Relaxed surfaces of PrH3 (C2/m)

Miller indices refer to the conventional cell with roughly a = 43.4 Å, b = 5.1 Å, c = 4.0 Å, beta = 95.5°. A slab's termination, or an adsorbate's site, needn't be the most stable one. Unless it was free, the lattice is the bulk crystal's, which may come from another functional.

A (11-1) slab (132 H and 44 Pr atoms), relaxed in PBEsol with the first 64 atoms held:
176
Lattice="6.4927 0 0 3.2433 21.6138 0 0 0 28.0225" pbc="T T F"
H 3.634 3.91 11.791
H 6.816 5.919 11.906
H 3.561 11.768 11.897
H 6.806 13.78 11.904
H 3.507 19.64 12.001
Pr 4.858 1.962 12.331
Pr 1.543 7.87 12.416
Pr 4.787 9.815 12.419
Pr 8.029 15.729 12.424
Pr 1.457 0.001 12.525
Pr 1.439 3.934 12.548
Pr 4.719 17.682 12.503
Pr 4.622 5.887 12.627
Pr 7.864 11.801 12.632
Pr 4.615 13.747 12.634
Pr 7.792 19.654 12.72
H 2.65 1.976 13.05
H 5.844 7.836 13.147
H 5.835 15.698 13.145
H 2.597 9.848 13.154
H 5.725 0.001 13.339
H 9.016 17.706 13.26
H 5.659 3.911 13.402
H 2.314 5.919 13.491
H 5.57 11.768 13.496
H 2.317 13.78 13.499
H 5.48 19.64 13.571
H 0.55 1.974 13.664
H 3.714 7.857 13.768
H 6.954 9.823 13.775
H 3.721 15.714 13.757
H 6.841 17.689 13.915
H 3.445 0.001 14.107
H 3.291 3.927 14.299
H 3.179 11.794 14.439
H 6.419 13.76 14.447
H 6.412 5.902 14.457
H 3.089 19.642 14.55
H 4.653 1.976 14.644
H 1.323 7.836 14.716
H 4.562 9.849 14.718
H 7.818 15.698 14.724
H 4.474 17.706 14.812
H 1.164 0.002 14.876
H 1.117 3.911 14.954
H 4.298 5.919 15.069
H 7.536 11.768 15.061
H 4.288 13.78 15.068
H 7.482 19.641 15.164
Pr 2.34 1.963 15.494
Pr 5.518 7.87 15.58
Pr 2.269 9.815 15.583
Pr 5.511 15.729 15.587
Pr 5.432 0.002 15.689
Pr 5.414 3.934 15.711
Pr 8.694 17.683 15.666
Pr 2.104 5.888 15.791
Pr 5.346 11.802 15.795
Pr 2.097 13.747 15.798
Pr 5.274 19.654 15.884
H 6.625 1.977 16.213
H 3.326 7.837 16.31
H 6.571 9.849 16.317
H 3.317 15.698 16.309
H 3.221 1.973 8.298
H 1.796 3.957 8.267
H 5.052 5.914 8.314
H 1.78 11.791 8.335
H 5.016 13.775 8.345
H 5.037 21.574 8.26
H 6.317 7.993 8.356
H 3.057 9.701 8.359
H 6.266 15.885 8.362
H 8.245 19.637 8.371
H 3.03 17.591 8.468
H 6.057 0.12 8.628
H 6.067 3.826 8.7
H 2.799 5.98 8.772
H 6.026 11.713 8.779
H 2.784 13.836 8.792
H 5.991 19.562 8.844
Pr 0.882 1.957 9.204
Pr 4.122 7.797 9.331
Pr 7.353 9.877 9.341
Pr 7.121 21.593 9.343
Pr 3.879 3.945 9.373
Pr 7.11 5.815 9.43
Pr 3.846 11.83 9.445
Pr 7.09 13.722 9.441
Pr 4.093 15.669 9.364
Pr 7.315 17.746 9.415
Pr 3.808 19.76 9.503
H 5.102 1.968 9.883
H 1.844 7.827 9.949
H 5.081 9.861 9.937
H 8.313 15.684 9.911
H 5.027 17.73 10.058
H 1.683 0.01 10.314
H 1.627 3.928 10.327
H 4.82 5.878 10.401
H 8.051 11.84 10.404
H 4.81 13.716 10.41
H 3.025 1.983 10.53
H 7.999 19.672 10.479
H 6.165 7.881 10.64
H 2.915 9.851 10.638
H 6.193 15.699 10.612
H 2.803 17.626 10.8
H 5.925 0.027 11.085
H 5.807 3.919 11.222
H 2.46 5.935 11.326
H 5.71 11.754 11.313
H 2.465 13.814 11.303
H 5.635 19.619 11.415
H 0.694 1.977 11.471
H 3.848 7.841 11.56
H 7.096 9.854 11.567
H 3.867 15.692 11.584
H 3.666 0.002 11.678
H 7.002 17.704 11.654
H 6.474 17.695 16.528
H 3.177 0.01 16.563
H 3.125 3.906 16.6
H 6.266 5.913 16.653
H 3.036 11.775 16.667
H 6.276 13.78 16.668
H 9.411 19.652 16.702
H 4.518 1.981 16.882
H 4.423 9.882 16.939
H 7.678 15.664 16.924
H 1.176 7.773 16.957
H 4.251 17.871 17.155
H 4.16 21.534 17.371
H 0.823 3.946 17.473
H 3.94 5.903 17.642
H 7.212 11.786 17.604
H 3.968 13.792 17.608
H 2.144 1.961 17.737
H 7.076 19.653 17.731
H 5.314 7.905 17.815
H 2.071 9.78 17.82
H 5.325 15.798 17.836
H 8.461 17.638 17.891
H 5.133 0.009 18.148
H 5.109 3.914 18.213
H 1.829 5.907 18.349
H 5.048 11.772 18.3
H 8.297 13.784 18.303
H 5.052 19.642 18.535
Pr 6.364 1.975 18.628
Pr 2.862 0.042 18.832
Pr 2.847 3.882 18.837
Pr 3.041 7.905 18.775
Pr 6.283 9.793 18.771
Pr 3.033 15.756 18.788
Pr 6.048 5.977 18.87
Pr 2.78 11.733 18.89
Pr 6.026 13.818 18.892
Pr 6.252 17.655 18.89
Pr 9.286 19.545 18.917
H 7.355 7.794 19.45
H 4.201 1.961 19.5
H 4.106 9.905 19.453
H 7.349 15.64 19.478
H 4.071 17.749 19.582
H 3.854 21.547 19.715
H 1.867 1.982 19.833
H 0.611 4.029 19.76
H 3.879 5.734 19.887
H 5.115 7.855 19.884
H 1.858 9.833 19.893
H 7.07 11.925 19.874
H 3.82 13.629 19.873
H 5.094 15.7 19.921
H 8.33 17.704 19.959
H 7.148 19.869 19.962

A (100) slab (33 H and 11 Pr atoms), relaxed in PBEsol with the first 20 atoms held:
44
Lattice="4.0432 0 0 0 5.0802 0 0 0 35.2545" pbc="T T F"
Pr 4.013 0 13.694
H 1.93 1.247 13.718
H 3.797 2.54 13.701
H 1.93 3.834 13.718
H 2.587 0 15.654
H 0.332 1.261 15.653
Pr 2.27 2.54 15.666
H 0.332 3.82 15.653
Pr 0 0 17.627
H 2.022 1.234 17.627
H 0 2.54 17.627
H 2.022 3.846 17.627
H 1.456 0 19.6
H 3.711 1.261 19.602
Pr 1.773 2.54 19.588
H 3.711 3.82 19.602
H 2.113 1.247 21.536
H 2.113 3.834 21.536
Pr 0.03 0 21.56
H 0.246 2.54 21.553
H 0.373 1.371 7.713
H 0.373 3.709 7.713
Pr 2.37 2.54 7.997
H 2.394 0 8.154
Pr 0.443 0 9.656
H 0.864 2.54 9.702
H 2.644 1.367 9.837
H 2.644 3.713 9.837
H 2.212 0 11.708
H 0.195 1.296 11.691
H 0.195 3.784 11.691
Pr 2.219 2.54 11.768
H 1.832 0 23.547
Pr 1.824 2.54 23.486
H 3.848 1.296 23.563
H 3.848 3.784 23.563
H 1.4 1.367 25.417
H 1.4 3.713 25.417
Pr 3.601 0 25.598
H 3.179 2.54 25.553
H 1.649 0 27.1
Pr 1.673 2.54 27.257
H 3.67 1.371 27.542
H 3.67 3.709 27.542

A (11-1) slab (132 H and 44 Pr atoms), relaxed in PBEsol with the first 63 atoms held:
176
Lattice="6.4927 0 0 3.2433 21.6138 0 0 0 28.0741" pbc="T T F"
H 3.017 17.705 11.841
H 6.199 0 11.904
H 6.152 3.91 11.983
H 2.841 5.918 12.098
H 6.079 11.767 12.089
H 2.831 13.779 12.096
H 6.025 19.64 12.193
Pr 0.883 1.962 12.522
Pr 4.061 7.869 12.608
Pr 7.305 9.814 12.611
Pr 4.054 15.728 12.615
Pr 3.975 0.001 12.717
Pr 3.956 3.933 12.74
Pr 7.237 17.682 12.695
Pr 7.139 5.887 12.819
Pr 3.889 11.801 12.823
Pr 7.133 13.746 12.826
Pr 3.817 19.653 12.912
H 5.168 1.975 13.242
H 1.869 7.836 13.338
H 5.114 9.848 13.345
H 8.352 15.697 13.337
H 1.75 0.001 13.53
H 5.041 17.705 13.452
H 1.684 3.91 13.594
H 4.832 5.918 13.682
H 8.088 11.767 13.688
H 4.835 13.78 13.69
H 7.998 19.64 13.763
H 3.068 1.974 13.856
H 6.238 15.714 13.949
H 6.231 7.856 13.959
H 2.979 9.822 13.967
H 2.866 17.689 14.107
H 5.962 0.001 14.299
H 5.809 3.927 14.491
H 2.437 5.902 14.649
H 5.697 11.794 14.631
H 2.444 13.759 14.638
H 5.607 19.642 14.742
H 0.678 1.976 14.835
H 3.841 7.836 14.907
H 7.08 9.848 14.91
H 3.843 15.697 14.915
H 6.992 17.706 15.004
H 3.682 0.001 15.067
H 3.634 3.91 15.146
H 6.816 5.919 15.261
H 3.561 11.768 15.252
H 6.806 13.78 15.259
H 3.507 19.64 15.356
Pr 4.858 1.962 15.686
Pr 1.543 7.87 15.772
Pr 4.787 9.815 15.774
Pr 8.029 15.729 15.779
Pr 1.457 0.001 15.881
Pr 1.439 3.934 15.903
Pr 4.719 17.682 15.858
Pr 4.622 5.887 15.982
Pr 7.864 11.801 15.987
Pr 4.615 13.747 15.99
Pr 7.792 19.654 16.075
H 2.65 1.976 16.405
H 7.585 21.531 8.446
H 5.75 1.956 8.512
H 4.32 3.946 8.466
H 1.073 5.903 8.521
H 4.313 11.777 8.541
H 7.518 13.731 8.539
H 7.568 17.741 8.458
H 4.199 19.632 8.518
H 2.337 7.983 8.568
H 5.578 9.693 8.568
H 2.446 15.69 8.584
H 5.332 17.553 8.779
H 2.111 0.079 8.851
H 2.101 3.803 8.912
H 5.318 5.974 8.987
H 2.062 11.698 8.988
H 5.305 13.862 9.012
H 8.556 19.637 9.237
Pr 3.42 1.917 9.397
Pr 6.638 7.799 9.538
Pr 3.389 9.88 9.541
Pr 6.609 15.763 9.474
Pr 3.175 17.714 9.549
Pr 6.398 3.933 9.568
Pr 3.132 5.804 9.626
Pr 6.371 11.869 9.633
Pr 6.355 19.624 9.57
Pr 9.667 21.559 9.563
Pr 3.107 13.742 9.654
H 1.147 1.981 10.118
H 4.355 7.808 10.159
H 7.602 9.863 10.168
H 4.344 15.68 10.176
H 4.137 3.918 10.524
H 7.462 17.728 10.494
H 7.411 21.558 10.499
H 7.325 5.873 10.602
H 4.094 11.802 10.614
H 7.308 13.757 10.605
H 4.058 19.636 10.66
H 5.531 1.979 10.75
H 8.75 15.687 10.849
H 2.182 7.858 10.86
H 5.428 9.8 10.866
H 5.249 17.559 11.24
H 1.9 0.071 11.378
H 1.83 3.957 11.45
H 4.976 5.921 11.544
H 8.232 11.762 11.541
H 4.976 13.73 11.567
H 3.202 1.986 11.672
H 6.401 15.671 11.75
H 8.178 19.645 11.711
H 6.363 7.83 11.769
H 3.111 9.85 11.773
H 5.836 7.854 16.632
H 2.59 9.837 16.639
H 5.856 15.783 16.668
H 5.691 0.009 16.819
H 5.644 3.91 16.799
H 8.954 17.687 16.797
H 2.297 5.9 16.852
H 5.557 11.792 16.865
H 2.309 13.781 16.872
H 5.39 19.643 16.889
H 0.523 1.997 17.15
H 3.665 7.735 17.189
H 6.905 9.942 17.19
H 3.673 15.656 17.254
H 3.348 3.896 17.681
H 6.849 18.217 17.717
H 6.818 21.118 17.72
H 3.267 11.834 17.831
H 6.506 13.819 17.8
H 6.488 5.888 17.853
H 4.617 1.853 17.959
H 1.344 7.924 18.015
H 4.587 9.768 18.021
H 7.807 15.849 18.038
H 9.243 19.649 17.959
H 1.227 0.009 18.339
H 4.477 17.679 18.331
H 1.164 3.932 18.459
H 4.374 5.892 18.538
H 7.617 11.809 18.518
H 4.379 13.761 18.578
Pr 2.419 2.043 18.866
Pr 5.405 3.879 19.032
Pr 5.584 7.901 18.994
Pr 2.338 9.793 18.996
Pr 5.628 15.645 18.984
Pr 5.458 0.023 19.121
Pr 2.104 5.999 19.069
Pr 5.349 11.699 19.09
Pr 2.132 13.823 19.095
Pr 8.702 17.683 19.131
Pr 5.556 19.656 19.071
H 3.409 7.793 19.694
H 6.66 9.901 19.708
H 6.761 1.952 19.761
H 3.476 15.76 19.847
H 7.692 19.661 19.79
H 3.166 0.048 19.919
H 6.424 17.671 19.937
H 3.165 4.057 19.964
H 4.421 2.022 20.07
H 6.409 5.726 20.091
H 7.657 7.856 20.097
H 4.405 9.829 20.107
H 3.141 11.942 20.091
H 6.404 13.602 20.055
H 7.647 15.676 20.141
H 3.443 19.66 20.121

A (11 1 0) slab (132 H and 44 Pr atoms), relaxed in PBEsol with the first 55 atoms held:
176
Lattice="4.0432 0 0 2.0167 35.325 0 0 0 27.9985" pbc="T T F"
Pr 4.073 1.612 12.447
Pr 1.773 4.828 12.442
Pr 4.043 8.037 12.445
Pr 2.27 11.246 12.448
Pr 4.013 14.461 12.443
Pr 4.181 20.887 12.438
Pr 3.905 27.311 12.436
Pr 4.17 33.733 12.438
Pr 1.89 17.666 12.452
Pr 2.155 24.087 12.454
Pr 1.879 30.511 12.452
H 2.113 2.612 13.192
H 3.711 5.831 13.236
H 2.022 9.013 13.2
H 4.376 12.266 13.22
H 1.93 15.433 13.224
H 3.821 18.687 13.203
H 2.245 21.863 13.235
H 4.26 25.101 13.196
H 1.8 28.284 13.232
H 3.815 31.528 13.196
H 2.239 34.716 13.239
H 2.47 0.408 14.004
H 0.246 3.625 13.996
H 1.456 6.829 14.006
H 4.043 10.046 13.999
H 2.587 13.262 13.993
H 3.797 16.466 14.002
H 1.573 19.684 13.994
H 4.475 22.889 14.002
H 2.444 26.1 14.002
H 3.616 29.316 13.997
H 5.628 32.528 13.996
H 0.222 1.404 14.796
H 2.113 4.659 14.774
H 3.711 7.825 14.778
H 2.022 11.079 14.798
H 4.376 14.26 14.763
H 1.93 17.479 14.807
H 3.821 20.7 14.76
H 2.245 23.889 14.802
H 4.26 27.132 14.767
H 1.8 30.315 14.803
H 3.815 33.553 14.763
Pr 2.153 2.426 15.547
Pr 4.181 24.906 15.546
Pr 3.905 31.33 15.545
Pr 4.073 5.63 15.556
Pr 1.773 8.846 15.55
Pr 4.043 12.055 15.553
Pr 2.27 15.264 15.556
Pr 4.013 18.479 15.551
Pr 1.89 21.684 15.56
Pr 2.155 28.105 15.562
Pr 5.922 34.529 15.56
H 4.044 33.968 8.126
H 4.101 1.883 8.161
H 4.009 21.115 8.231
H 4.055 27.528 8.229
H 4.023 8.224 8.322
H 4.108 14.678 8.278
H 4.184 5.962 8.413
H 3.958 12.437 8.444
H 4.176 18.877 8.483
H 3.907 25.292 8.484
H 4.044 31.729 8.538
H 2.073 3.055 8.619
H 1.979 9.486 8.584
H 2.131 15.926 8.598
H 1.936 22.358 8.59
H 2.081 28.785 8.575
H 2.01 35.111 8.705
Pr 2.021 0.762 9.172
Pr 2.063 20.113 9.243
Pr 1.956 26.547 9.239
Pr 1.969 7.2 9.258
Pr 2.075 13.66 9.251
Pr 1.963 32.977 9.296
Pr 4.1 3.833 9.41
Pr 4.006 10.29 9.412
Pr 4.153 16.735 9.428
Pr 3.952 23.167 9.428
Pr 4.102 29.592 9.431
H 2.088 4.994 9.998
H 1.958 11.431 10.012
H 2.165 17.862 10.014
H 1.899 24.28 9.999
H 2.123 30.683 10.016
H 3.87 1.696 10.222
H 4.312 21.028 10.232
H 3.759 27.438 10.231
H 3.93 33.881 10.19
H 4.468 8.315 10.322
H 3.756 14.674 10.273
H 4.258 6.125 10.84
H 2.621 9.326 10.947
H 3.784 12.485 10.906
H 2.517 22.123 10.929
H 5.557 28.525 10.914
H 1.499 2.942 10.989
H 1.511 15.736 10.955
H 4.387 18.816 10.966
H 3.735 25.198 10.96
H 4.391 31.587 10.954
H 5.829 34.833 11.083
H 1.991 0.665 11.579
H 2.06 7.093 11.589
H 1.941 13.499 11.588
H 2.209 19.897 11.582
H 1.845 26.314 11.574
H 2.211 32.679 11.622
H 3.706 3.832 11.663
H 4.383 10.261 11.658
H 3.787 16.66 11.665
H 4.299 23.07 11.667
H 3.782 29.487 11.671
H 3.709 9.886 16.349
H 4.386 16.302 16.331
H 1.839 0.189 16.436
H 0.249 3.445 16.356
H 2.095 6.619 16.428
H 1.877 19.434 16.375
H 3.868 22.64 16.433
H 2.28 25.875 16.354
H 4.219 29.066 16.438
H 5.812 32.308 16.361
H 2.008 13.027 16.453
H 3.692 1.285 17.101
H 2.506 4.402 17.095
H 4.272 7.728 17.09
H 1.489 10.829 17.117
H 3.937 14.22 17.142
H 2.513 17.172 17.134
H 3.6 20.399 17.115
H 1.688 23.648 17.12
H 4.562 26.796 17.074
H 2.36 30.099 17.142
H 3.553 33.259 17.084
H 2.339 27.902 17.749
H 4.293 5.481 17.761
H 3.771 11.924 17.769
H 1.75 21.449 17.76
H 5.798 34.387 17.779
H 1.88 2.246 18.016
H 2.081 8.663 18.001
H 4.23 18.347 17.992
H 3.937 24.699 18.034
H 4.162 31.142 18.033
H 2.018 15.059 18.084
Pr 4.047 16.118 18.531
Pr 3.939 3.36 18.583
Pr 4.074 9.761 18.573
Pr 2.166 19.434 18.636
Pr 1.947 25.847 18.601
Pr 2.105 32.272 18.599
Pr 4.071 22.488 18.742
Pr 2.001 0 18.762
Pr 2.013 6.401 18.762
Pr 1.975 12.783 18.795
Pr 4.037 28.919 18.756
H 1.917 4.166 19.429
H 2.055 10.553 19.439
H 3.974 26.641 19.435
H 4.122 33.074 19.429
H 4.132 7.657 19.544
H 2.055 17.119 19.522
H 4.185 20.195 19.49
H 3.906 1.241 19.553
H 3.942 14.055 19.563
H 1.932 23.692 19.553
H 2.162 30.147 19.578
H 1.999 27.89 19.744
H 3.983 5.421 19.771
H 4.044 11.82 19.795
H 2.121 21.442 19.757
H 2.051 34.315 19.783
